Relaxed structures from a DFT study of Zr on C's site at the coherent twin boundary on (111) in C (Fd-3m)

They can include metastable forms and reference structures, such as a clean host or a free molecule. Learned potentials proposed many of the starting structures, and made any amorphous part.

A guest at one site (C431Zr), relaxed in r2SCAN:
432
Lattice="7.5515 -4.3599 0 0 8.7197 0 0 0 37.0507" pbc="T T T"
Zr 0.001 8.294 1.357
C 3.798 -2.189 1.522
C 6.299 -2.176 1.52
C 2.61 -0.013 1.546
C 5.055 -0.016 1.523
C 1.254 2.184 1.52
C 3.755 2.171 1.521
C 2.498 4.344 1.523
C 4.942 4.347 1.546
C 0.001 4.361 1.519
C 6.21 2.14 1.561
C 1.343 6.5 1.561
C 3.844 -0.737 2.038
C 6.296 -0.721 2.032
C 2.521 1.445 2.043
C 5 1.409 2.048
C 1.257 3.639 2.032
C 3.708 3.622 2.038
C 2.552 5.769 2.048
C 5.032 5.805 2.043
C 0.001 1.561 2.08
C 0.001 5.81 2.066
C 1.62 -0.857 2.223
C 5.932 3.503 2.223
C 3.799 -0.747 3.608
C 6.299 -0.741 3.593
C 0.001 1.447 3.596
C 2.518 1.44 3.596
C 5.021 1.428 3.612
C 1.254 3.619 3.593
C 3.753 3.613 3.608
C 0.001 5.799 3.603
C 2.531 5.788 3.612
C 5.034 5.8 3.596
C 1.33 -0.762 3.661
C 6.223 3.598 3.661
C 5.045 -1.469 4.115
C 1.27 0.712 4.119
C 3.775 0.705 4.119
C 6.29 0.708 4.114
C 0.001 2.895 4.125
C 2.507 2.891 4.115
C 1.262 5.068 4.114
C 3.777 5.065 4.119
C 6.283 5.072 4.119
C 0.001 7.246 4.114
C 4.997 2.872 4.174
C 2.555 7.232 4.174
C 5.041 -1.471 5.661
C 1.262 0.712 5.659
C 3.773 0.707 5.664
C 6.293 0.71 5.658
C 0.001 2.896 5.662
C 2.511 2.889 5.661
C 5.012 2.877 5.688
C 1.26 5.069 5.658
C 3.779 5.067 5.664
C 6.291 5.072 5.659
C 0.001 7.25 5.657
C 2.54 7.237 5.688
C 6.295 -2.195 6.175
C 2.521 -0.02 6.18
C 5.036 -0.018 6.173
C 1.257 2.165 6.175
C 3.764 2.157 6.189
C 6.289 2.161 6.176
C 0.001 4.345 6.174
C 2.517 4.342 6.173
C 5.031 4.34 6.18
C 1.263 6.52 6.176
C 3.788 6.517 6.189
C 0.001 8.705 6.168
C 6.295 -2.195 7.712
C 2.518 -0.016 7.714
C 5.035 -0.016 7.711
C 1.258 2.165 7.712
C 3.769 2.161 7.719
C 6.294 2.163 7.712
C 0.001 4.346 7.711
C 2.517 4.344 7.711
C 5.034 4.344 7.714
C 1.259 6.523 7.712
C 3.783 6.521 7.719
C 0.001 8.704 7.708
C 3.778 -0.742 8.229
C 6.294 -0.741 8.227
C 0.001 1.439 8.226
C 2.515 1.437 8.233
C 5.033 1.437 8.228
C 1.258 3.619 8.227
C 3.775 3.617 8.229
C 6.294 3.618 8.226
C 0.001 5.798 8.229
C 2.519 5.797 8.228
C 5.038 5.797 8.233
C 1.259 7.978 8.226
C 3.777 -0.739 9.79
C 6.294 -0.739 9.789
C 0.001 1.44 9.789
C 2.516 1.44 9.792
C 5.035 1.44 9.79
C 1.259 3.621 9.789
C 3.776 3.621 9.79
C 6.294 3.62 9.789
C 0.001 5.8 9.79
C 2.518 5.8 9.79
C 5.036 5.8 9.792
C 1.259 7.98 9.789
C 6.294 -2.192 10.306
C 2.517 -0.013 10.306
C 5.035 -0.012 10.306
C 1.258 2.168 10.306
C 3.776 2.168 10.306
C 6.293 2.168 10.305
C 0.001 4.348 10.305
C 2.517 4.348 10.306
C 5.035 4.347 10.306
C 1.259 6.528 10.305
C 3.777 6.527 10.306
C 0.001 8.707 10.305
C 6.294 -2.19 11.841
C 2.518 -0.01 11.841
C 5.035 -0.01 11.841
C 1.259 2.17 11.841
C 3.776 2.17 11.841
C 6.293 2.17 11.841
C 0.001 4.35 11.841
C 2.518 4.35 11.841
C 5.035 4.349 11.841
C 1.259 6.53 11.841
C 3.776 6.53 11.841
C 0.001 8.71 11.841
C 5.035 -1.463 12.354
C 1.259 0.717 12.353
C 3.776 0.717 12.354
C 6.293 0.717 12.354
C 0.001 2.897 12.354
C 2.518 2.897 12.354
C 5.035 2.897 12.354
C 1.259 5.077 12.354
C 3.776 5.077 12.354
C 6.294 5.077 12.353
C 0.001 7.257 12.353
C 2.518 7.257 12.354
C 5.035 -1.461 13.891
C 1.259 0.719 13.89
C 3.776 0.719 13.891
C 6.293 0.719 13.891
C 0.001 2.899 13.891
C 2.518 2.899 13.891
C 5.035 2.899 13.891
C 1.259 5.079 13.891
C 3.776 5.079 13.891
C 6.294 5.079 13.89
C 0.001 7.259 13.89
C 2.518 7.259 13.891
C 3.776 -0.733 14.403
C 6.293 -0.733 14.403
C 0.001 1.447 14.403
C 2.518 1.447 14.403
C 5.035 1.447 14.403
C 1.259 3.627 14.403
C 3.776 3.626 14.403
C 6.293 3.626 14.403
C 0.001 5.806 14.403
C 2.518 5.806 14.403
C 5.035 5.806 14.403
C 1.259 7.986 14.403
C 3.776 -0.731 15.94
C 6.293 -0.731 15.94
C 0.001 1.449 15.94
C 2.518 1.449 15.94
C 5.035 1.449 15.94
C 1.259 3.629 15.94
C 3.776 3.629 15.94
C 6.293 3.629 15.94
C 0.001 5.809 15.94
C 2.518 5.809 15.94
C 5.035 5.809 15.94
C 1.259 7.988 15.94
C 6.293 -2.184 16.452
C 2.518 -0.004 16.452
C 5.035 -0.004 16.452
C 1.259 2.176 16.452
C 3.776 2.176 16.452
C 6.293 2.176 16.452
C 0.001 4.356 16.452
C 2.518 4.356 16.452
C 5.035 4.356 16.452
C 1.259 6.536 16.452
C 3.776 6.536 16.452
C 0.001 8.716 16.452
C 6.293 -2.182 17.989
C 2.518 -0.002 17.989
C 5.035 -0.002 17.989
C 1.259 2.178 17.989
C 3.776 2.178 17.989
C 6.293 2.178 17.989
C 0.001 4.358 17.989
C 2.518 4.358 17.989
C 5.035 4.358 17.989
C 1.259 6.538 17.989
C 3.776 6.538 17.989
C 0.001 8.718 17.989
C 6.293 -3.634 18.501
C 2.518 -1.454 18.501
C 5.035 -1.454 18.501
C 1.259 0.725 18.501
C 3.776 0.725 18.501
C 6.293 0.725 18.501
C 0.001 2.905 18.501
C 2.518 2.905 18.501
C 5.035 2.905 18.501
C 1.259 5.085 18.501
C 3.776 5.085 18.501
C 0.001 7.265 18.501
C 6.293 -3.632 20.038
C 2.518 -1.452 20.038
C 5.035 -1.452 20.038
C 1.259 0.728 20.038
C 3.776 0.728 20.038
C 6.293 0.728 20.038
C 0.001 2.908 20.038
C 2.518 2.908 20.038
C 5.035 2.908 20.038
C 1.259 5.087 20.038
C 3.776 5.087 20.038
C 0.001 7.267 20.038
C 5.035 -2.905 20.55
C 1.259 -0.725 20.55
C 3.776 -0.725 20.55
C 6.293 -0.725 20.55
C 0.001 1.455 20.55
C 2.518 1.455 20.55
C 5.035 1.455 20.55
C 1.259 3.635 20.55
C 3.776 3.635 20.55
C 6.293 3.635 20.55
C 0.001 5.815 20.55
C 2.518 5.815 20.55
C 5.035 -2.903 22.087
C 1.259 -0.723 22.087
C 3.776 -0.723 22.087
C 6.293 -0.723 22.087
C 0.001 1.457 22.087
C 2.518 1.457 22.087
C 5.035 1.457 22.087
C 1.259 3.637 22.087
C 3.776 3.637 22.087
C 6.293 3.637 22.087
C 0.001 5.817 22.087
C 2.518 5.817 22.087
C 3.776 -2.176 22.599
C 6.293 -2.176 22.599
C 0.001 0.004 22.599
C 2.518 0.004 22.599
C 5.035 0.004 22.599
C 1.259 2.184 22.599
C 3.776 2.184 22.599
C 6.293 2.184 22.599
C 0.001 4.364 22.599
C 2.518 4.364 22.599
C 5.035 4.364 22.599
C 1.259 6.544 22.599
C 3.776 -2.173 24.136
C 6.293 -2.173 24.136
C 0.001 0.007 24.136
C 2.518 0.007 24.136
C 5.035 0.007 24.136
C 1.259 2.186 24.136
C 3.776 2.186 24.136
C 6.293 2.186 24.136
C 0.001 4.366 24.136
C 2.518 4.366 24.136
C 5.035 4.366 24.136
C 1.259 6.546 24.136
C 6.293 -3.626 24.649
C 2.518 -1.446 24.649
C 5.035 -1.446 24.649
C 1.259 0.734 24.649
C 3.776 0.734 24.649
C 6.293 0.734 24.649
C 0.001 2.914 24.649
C 2.518 2.914 24.649
C 5.035 2.914 24.649
C 1.259 5.094 24.649
C 3.776 5.094 24.649
C 0.001 7.274 24.649
C 6.293 -3.624 26.184
C 2.518 -1.444 26.184
C 5.035 -1.444 26.184
C 1.259 0.736 26.184
C 3.776 0.736 26.184
C 6.293 0.736 26.184
C 0.001 2.916 26.184
C 2.518 2.916 26.184
C 5.035 2.916 26.184
C 1.259 5.096 26.184
C 3.776 5.096 26.184
C 0.001 7.276 26.184
C 5.035 -2.897 26.7
C 1.259 -0.717 26.7
C 3.776 -0.717 26.7
C 6.293 -0.717 26.7
C 0.001 1.463 26.7
C 2.518 1.463 26.7
C 5.035 1.463 26.7
C 1.259 3.643 26.7
C 3.776 3.643 26.7
C 6.294 3.643 26.7
C 0.001 5.823 26.7
C 2.517 5.823 26.7
C 5.035 -2.894 28.262
C 1.259 -0.714 28.261
C 3.776 -0.714 28.261
C 6.293 -0.714 28.261
C 0.001 1.466 28.261
C 2.518 1.466 28.262
C 5.035 1.466 28.261
C 1.259 3.645 28.261
C 3.776 3.646 28.261
C 6.294 3.646 28.261
C 0.001 5.825 28.262
C 2.517 5.826 28.261
C 6.293 -3.62 28.778
C 2.517 -1.44 28.776
C 5.034 -1.44 28.777
C 1.259 0.74 28.778
C 3.777 0.74 28.777
C 6.293 0.739 28.777
C 0.001 2.919 28.777
C 2.518 2.92 28.777
C 5.036 2.92 28.776
C 1.259 5.099 28.777
C 3.776 5.1 28.777
C 0.001 7.279 28.778
C 6.293 -3.618 30.314
C 2.517 -1.438 30.311
C 5.034 -1.437 30.313
C 1.26 0.742 30.314
C 3.778 0.742 30.313
C 6.293 0.741 30.314
C 0.001 2.921 30.312
C 2.519 2.923 30.313
C 5.036 2.922 30.311
C 1.259 5.1 30.314
C 3.775 5.102 30.313
C 0.001 7.281 30.314
C 3.772 -2.162 30.823
C 6.292 -2.163 30.825
C 0.001 0.016 30.826
C 2.519 0.016 30.824
C 5.035 0.016 30.827
C 1.26 2.197 30.825
C 3.78 2.198 30.823
C 6.293 2.194 30.825
C 0.001 4.373 30.825
C 2.518 4.376 30.827
C 5.033 4.376 30.824
C 1.259 6.554 30.825
C 3.771 -2.16 32.359
C 6.29 -2.159 32.361
C 0.001 0.018 32.364
C 2.522 0.02 32.36
C 5.035 0.017 32.368
C 1.263 2.201 32.361
C 3.782 2.2 32.359
C 6.293 2.194 32.362
C 0.001 4.373 32.363
C 2.517 4.377 32.368
C 5.03 4.379 32.36
C 1.26 6.554 32.362
C 5.022 -2.882 32.864
C 1.265 -0.71 32.87
C 3.776 -0.708 32.879
C 6.293 -0.708 32.881
C 0.001 1.477 32.87
C 2.53 1.478 32.864
C 5.036 1.47 32.881
C 6.288 3.65 32.87
C 1.26 3.651 32.881
C 3.776 3.652 32.879
C 0.001 5.822 32.87
C 2.516 5.83 32.881
C 5.015 -2.877 34.392
C 1.272 -0.707 34.401
C 3.778 -0.707 34.424
C 6.292 -0.708 34.427
C 0.001 1.484 34.399
C 2.538 1.483 34.392
C 5.036 1.47 34.427
C 1.26 3.652 34.427
C 3.775 3.653 34.424
C 6.28 3.653 34.401
C 0.001 5.819 34.403
C 2.517 5.83 34.427
C 6.252 -3.591 34.88
C 2.523 -1.436 34.937
C 5.032 -1.433 34.937
C 3.78 0.745 34.938
C 6.294 0.745 34.941
C 1.3 0.769 34.88
C 0.001 2.928 34.939
C 2.521 2.927 34.937
C 5.03 2.923 34.937
C 1.258 5.105 34.941
C 3.773 5.105 34.938
C 0.001 7.264 34.885
C 6.267 -3.588 36.397
C 1.286 0.772 36.397
C 0.001 7.287 36.387
C 2.531 -1.439 36.491
C 5.038 -1.438 36.491
C 3.776 0.739 36.494
C 6.295 0.743 36.496
C 0.001 2.925 36.491
C 2.515 2.922 36.491
C 5.022 2.92 36.491
C 1.258 5.103 36.496
C 3.776 5.098 36.494
C 0 0.095 36.587
C 3.787 -2.173 37.015
C 6.293 -2.163 36.999
C 2.523 0.004 37.008
C 5.038 0.011 37.014
C 1.26 2.197 36.999
C 3.765 2.187 37.015
C 6.271 2.203 37.004
C 0.001 4.379 37.016
C 2.515 4.371 37.014
C 5.03 4.364 37.008
C 1.282 6.563 37.004

A guest at one site (C431Zr), relaxed in r2SCAN:
432
Lattice="7.5515 -4.3599 0 0 8.7197 0 0 0 37.0507" pbc="T T T"
C 3.767 -2.175 1.526
C 6.28 -2.172 1.527
C 2.531 0.007 1.527
C 5.035 0 1.529
C 1.272 2.188 1.527
C 3.785 2.185 1.526
C 6.293 2.164 1.527
C 0 4.349 1.526
C 2.518 4.36 1.529
C 5.021 4.367 1.527
C 1.26 6.524 1.527
C 0 0 1.665
C 5.027 -2.902 2.04
C 3.777 -0.724 2.045
C 6.291 -0.727 2.045
C 2.525 1.457 2.04
C 5.036 1.451 2.045
C 1.262 3.633 2.045
C 3.775 3.636 2.045
C 0 5.805 2.04
C 2.516 5.811 2.045
C 1.263 -0.729 2.051
C 0 1.458 2.051
C 6.289 3.631 2.051
C 5.032 -2.905 3.584
C 1.274 -0.735 3.593
C 3.778 -0.727 3.588
C 6.293 -0.725 3.588
C 0 1.471 3.593
C 2.52 1.455 3.584
C 5.034 1.452 3.588
C 1.259 3.635 3.588
C 3.775 3.633 3.588
C 6.278 3.624 3.593
C 0 5.81 3.584
C 2.519 5.812 3.588
C 6.291 -3.632 4.096
C 2.523 -1.456 4.108
C 5.035 -1.453 4.1
C 1.261 0.728 4.096
C 3.776 0.726 4.1
C 6.293 0.727 4.1
C 0 2.913 4.108
C 2.517 2.907 4.1
C 5.029 2.903 4.108
C 1.26 5.086 4.1
C 3.776 5.086 4.1
C 0 7.264 4.096
C 6.292 -3.633 5.637
C 2.521 -1.455 5.644
C 5.035 -1.453 5.64
C 1.26 0.727 5.637
C 3.776 0.726 5.64
C 6.293 0.727 5.64
C 0 2.911 5.644
C 2.517 2.906 5.64
C 5.031 2.905 5.644
C 1.259 5.087 5.64
C 3.776 5.086 5.64
C 0 7.265 5.637
C 0 0 6.15
C 3.778 -2.181 6.156
C 6.293 -2.179 6.153
C 2.518 0 6.153
C 5.035 0 6.153
C 1.259 2.181 6.153
C 3.775 2.179 6.156
C 6.293 2.18 6.153
C 0 4.362 6.156
C 2.518 4.36 6.153
C 5.034 4.36 6.153
C 1.26 6.54 6.153
C 3.777 -2.18 7.693
C 6.293 -2.18 7.692
C 0 0 7.69
C 2.518 0 7.692
C 5.035 0 7.692
C 1.259 2.18 7.692
C 3.775 2.179 7.693
C 6.293 2.18 7.692
C 0 4.361 7.693
C 2.518 4.36 7.692
C 5.035 4.36 7.692
C 1.259 6.54 7.692
C 5.035 -2.907 8.209
C 1.259 -0.727 8.208
C 3.776 -0.727 8.208
C 6.293 -0.726 8.208
C 0 1.453 8.208
C 2.517 1.453 8.209
C 5.035 1.453 8.208
C 1.259 3.633 8.208
C 3.776 3.633 8.208
C 6.293 3.633 8.208
C 0 5.814 8.209
C 2.518 5.813 8.208
C 5.035 -2.907 9.772
C 1.259 -0.727 9.772
C 3.776 -0.727 9.772
C 6.293 -0.727 9.772
C 0 1.453 9.772
C 2.517 1.453 9.772
C 5.035 1.453 9.772
C 1.259 3.633 9.772
C 3.776 3.633 9.772
C 6.293 3.633 9.772
C 0 5.813 9.772
C 2.518 5.813 9.772
C 3.776 -2.18 10.289
C 6.293 -2.18 10.289
C 0 0 10.288
C 2.517 0 10.289
C 5.035 0 10.289
C 1.259 2.18 10.289
C 3.776 2.18 10.289
C 6.293 2.18 10.289
C 0 4.36 10.289
C 2.518 4.36 10.289
C 5.035 4.36 10.289
C 1.259 6.54 10.289
C 3.776 -2.18 11.827
C 6.293 -2.18 11.827
C 0 0 11.827
C 2.518 0 11.827
C 5.035 0 11.827
C 1.259 2.18 11.827
C 3.776 2.18 11.827
C 6.293 2.18 11.827
C 0 4.36 11.827
C 2.518 4.36 11.827
C 5.035 4.36 11.827
C 1.259 6.54 11.827
C 6.293 -3.633 12.34
C 2.518 -1.453 12.34
C 5.035 -1.453 12.34
C 1.259 0.727 12.34
C 3.776 0.727 12.34
C 6.293 0.727 12.34
C 0 2.907 12.34
C 2.518 2.907 12.34
C 5.035 2.907 12.34
C 1.259 5.087 12.34
C 3.776 5.086 12.34
C 0 7.266 12.34
C 6.293 -3.633 13.879
C 2.518 -1.453 13.879
C 5.035 -1.453 13.879
C 1.259 0.727 13.879
C 3.776 0.727 13.879
C 6.293 0.727 13.879
C 0 2.907 13.879
C 2.518 2.907 13.879
C 5.035 2.907 13.879
C 1.259 5.087 13.879
C 3.776 5.087 13.879
C 0 7.266 13.879
C 5.035 -2.907 14.392
C 1.259 -0.727 14.392
C 3.776 -0.727 14.392
C 6.293 -0.727 14.392
C 0 1.453 14.392
C 2.518 1.453 14.392
C 5.035 1.453 14.392
C 1.259 3.633 14.392
C 3.776 3.633 14.392
C 6.293 3.633 14.392
C 0 5.813 14.392
C 2.518 5.813 14.392
C 5.035 -2.907 15.932
C 1.259 -0.727 15.932
C 3.776 -0.727 15.932
C 6.293 -0.727 15.932
C 0 1.453 15.932
C 2.518 1.453 15.932
C 5.035 1.453 15.932
C 1.259 3.633 15.932
C 3.776 3.633 15.932
C 6.293 3.633 15.932
C 0 5.813 15.932
C 2.518 5.813 15.932
C 3.776 -2.18 16.445
C 6.293 -2.18 16.445
C 0 0 16.445
C 2.518 0 16.445
C 5.035 0 16.445
C 1.259 2.18 16.445
C 3.776 2.18 16.445
C 6.293 2.18 16.445
C 0 4.36 16.445
C 2.518 4.36 16.445
C 5.035 4.36 16.445
C 1.259 6.54 16.445
C 3.776 -2.18 17.985
C 6.293 -2.18 17.985
C 0 0 17.985
C 2.518 0 17.985
C 5.035 0 17.985
C 1.259 2.18 17.985
C 3.776 2.18 17.985
C 6.293 2.18 17.985
C 0 4.36 17.985
C 2.518 4.36 17.985
C 5.035 4.36 17.985
C 1.259 6.54 17.985
C 6.293 -3.633 18.498
C 2.518 -1.453 18.498
C 5.035 -1.453 18.498
C 1.259 0.727 18.498
C 3.776 0.727 18.498
C 6.293 0.727 18.498
C 0 2.907 18.498
C 2.518 2.907 18.498
C 5.035 2.907 18.498
C 1.259 5.087 18.498
C 3.776 5.087 18.498
C 0 7.266 18.498
C 6.293 -3.633 20.037
C 2.518 -1.453 20.037
C 5.035 -1.453 20.037
C 1.259 0.727 20.037
C 3.776 0.727 20.037
C 6.293 0.727 20.037
C 0 2.907 20.037
C 2.518 2.907 20.037
C 5.035 2.907 20.037
C 1.259 5.087 20.037
C 3.776 5.087 20.037
C 0 7.266 20.037
C 5.035 -2.907 20.55
C 1.259 -0.727 20.55
C 3.776 -0.727 20.55
C 6.293 -0.727 20.55
C 0 1.453 20.55
C 2.518 1.453 20.55
C 5.035 1.453 20.55
C 1.259 3.633 20.55
C 3.776 3.633 20.55
C 6.293 3.633 20.55
C 0 5.813 20.55
C 2.518 5.813 20.55
C 5.035 -2.907 22.09
C 1.259 -0.727 22.09
C 3.776 -0.727 22.09
C 6.293 -0.727 22.09
C 0 1.453 22.09
C 2.518 1.453 22.09
C 5.035 1.453 22.09
C 1.259 3.633 22.09
C 3.776 3.633 22.09
C 6.293 3.633 22.09
C 0 5.813 22.09
C 2.518 5.813 22.09
C 3.776 -2.18 22.603
C 6.293 -2.18 22.603
C 0 0 22.603
C 2.518 0 22.603
C 5.035 0 22.603
C 1.259 2.18 22.603
C 3.776 2.18 22.603
C 6.293 2.18 22.603
C 0 4.36 22.603
C 2.518 4.36 22.603
C 5.035 4.36 22.603
C 1.259 6.54 22.603
C 3.776 -2.18 24.142
C 6.293 -2.18 24.142
C 0 0 24.142
C 2.518 0 24.142
C 5.035 0 24.142
C 1.259 2.18 24.142
C 3.776 2.18 24.142
C 6.293 2.18 24.142
C 0 4.36 24.142
C 2.518 4.36 24.142
C 5.035 4.36 24.142
C 1.259 6.54 24.142
C 6.293 -3.633 24.655
C 2.518 -1.453 24.655
C 5.035 -1.453 24.655
C 1.259 0.727 24.655
C 3.776 0.727 24.655
C 6.293 0.727 24.655
C 0 2.907 24.655
C 2.518 2.907 24.655
C 5.035 2.907 24.655
C 1.259 5.087 24.655
C 3.776 5.087 24.655
C 0 7.266 24.655
C 6.293 -3.633 26.193
C 2.518 -1.453 26.193
C 5.035 -1.453 26.194
C 1.259 0.727 26.193
C 3.776 0.727 26.194
C 6.293 0.727 26.194
C 0 2.906 26.193
C 2.518 2.907 26.194
C 5.035 2.907 26.193
C 1.259 5.087 26.194
C 3.776 5.087 26.194
C 0 7.267 26.193
C 5.035 -2.907 26.71
C 1.259 -0.726 26.71
C 3.776 -0.727 26.71
C 6.293 -0.727 26.71
C 0 1.453 26.71
C 2.517 1.453 26.71
C 5.035 1.453 26.71
C 1.259 3.633 26.71
C 3.776 3.633 26.71
C 6.294 3.633 26.71
C 0 5.813 26.71
C 2.518 5.813 26.71
C 5.035 -2.907 28.274
C 1.258 -0.726 28.273
C 3.776 -0.727 28.274
C 6.293 -0.727 28.274
C 0 1.453 28.273
C 2.517 1.453 28.274
C 5.035 1.453 28.274
C 1.259 3.633 28.274
C 3.776 3.633 28.274
C 6.294 3.634 28.273
C 0 5.813 28.274
C 2.517 5.813 28.274
C 6.294 -3.634 28.791
C 2.516 -1.453 28.789
C 5.035 -1.453 28.79
C 1.258 0.726 28.791
C 3.776 0.727 28.79
C 6.293 0.727 28.79
C 0 2.905 28.789
C 2.517 2.907 28.79
C 5.036 2.907 28.789
C 1.259 5.087 28.79
C 3.776 5.086 28.79
C 0 7.267 28.791
C 6.294 -3.633 30.331
C 2.516 -1.452 30.326
C 5.034 -1.453 30.328
C 1.258 0.726 30.331
C 3.777 0.727 30.328
C 6.293 0.726 30.328
C 0 2.904 30.326
C 2.518 2.907 30.328
C 5.037 2.908 30.326
C 1.259 5.086 30.328
C 3.776 5.087 30.328
C 0 7.267 30.331
C 3.771 -2.177 30.838
C 6.294 -2.181 30.843
C 0 0 30.849
C 2.517 0 30.843
C 5.035 0 30.842
C 1.259 2.179 30.843
C 3.781 2.183 30.838
C 6.294 2.181 30.843
C 0 4.354 30.838
C 2.518 4.36 30.842
C 5.036 4.36 30.843
C 1.258 6.541 30.843
C 3.767 -2.175 32.372
C 6.289 -2.18 32.383
C 0 0 32.396
C 2.52 0.003 32.383
C 5.035 0 32.382
C 1.263 2.18 32.383
C 3.785 2.185 32.372
C 6.295 2.176 32.383
C 0 4.349 32.372
C 2.518 4.36 32.382
C 5.032 4.363 32.383
C 1.257 6.536 32.383
C 5.017 -2.896 32.88
C 1.259 -0.726 32.906
C 3.774 -0.723 32.895
C 6.292 -0.731 32.895
C 0 1.453 32.906
C 2.536 1.464 32.88
C 5.039 1.454 32.895
C 1.261 3.629 32.895
C 3.779 3.637 32.895
C 6.294 3.633 32.906
C 0 5.792 32.88
C 2.513 5.814 32.895
C 4.994 -2.883 34.406
C 3.776 -0.718 34.438
C 6.286 -0.731 34.438
C 5.042 1.449 34.438
C 2.558 1.477 34.406
C 1.266 3.629 34.438
C 3.776 3.642 34.438
C 0 5.766 34.406
C 2.51 5.809 34.438
C 1.279 -0.738 34.457
C 0 1.476 34.457
C 6.274 3.622 34.457
C 6.209 -3.585 34.936
C 1.343 0.775 34.936
C 0 7.17 34.936
C 2.523 -1.457 34.963
C 5.018 -1.437 34.953
C 3.799 0.733 34.953
C 6.288 0.704 34.953
C 0 2.913 34.963
C 2.534 2.923 34.953
C 5.029 2.903 34.963
C 1.265 5.064 34.953
C 3.754 5.093 34.953
C 5.927 -3.422 36.439
C 1.625 0.938 36.439
C 0 6.844 36.439
C 2.512 -1.45 36.505
C 4.992 -1.401 36.514
C 3.842 0.737 36.514
C 6.269 0.664 36.514
C 0 2.9 36.505
C 5.041 2.91 36.505
C 2.56 2.959 36.514
C 1.283 5.024 36.514
C 3.71 5.097 36.514
Zr 0 0 36.613
C 3.753 -2.166 37.029
C 6.221 -2.116 37.025
C 2.609 0.03 37.025
C 5.035 0 37.026
C 6.274 2.085 37.025
C 1.331 2.244 37.025
C 3.8 2.194 37.029
C 0 4.333 37.029
C 2.518 4.36 37.026
C 4.943 4.39 37.025
C 1.278 6.445 37.025
